Relaxed structures from a DFT study of the gas-phase protolysis CoCp(CO)2 + HI → CoI(CO)2 + CpH

They can include metastable forms and fragments. Learned potentials proposed many of the starting structures.

A free molecule (2 C, 1 Co, 1 I and 2 O atoms, triplet), relaxed in ωB97X-D3(BJ):
6
pbc="F F F"
Co -0.531 0.108 -0.24
C 0.191 -1.599 0.206
O 0.583 -2.631 0.455
C 0.838 1.338 0.265
O 1.613 2.114 0.544
I -2.695 0.671 -1.231

The products' complex (7 C, 1 Co, 6 H, 1 I and 2 O atoms, singlet), relaxed in ωB97X-D3(BJ):
17
pbc="F F F"
Co 0.799 0.003 -0.104
C -0.738 -0.023 1.254
H -0.606 -0.143 2.331
C -1.531 -0.984 0.383
H -2.627 -0.873 0.503
C -1.022 -0.435 -0.94
H -1.153 -0.936 -1.9
C -0.821 0.967 -0.809
H -0.739 1.701 -1.612
C -0.641 1.229 0.586
H -0.398 2.196 1.028
C 2.122 0.6 0.995
O 2.914 0.928 1.738
C 1.781 0.104 -1.633
O 2.349 0.107 -2.616
I 1.57 -2.409 0.252
H -1.258 -2.033 0.544
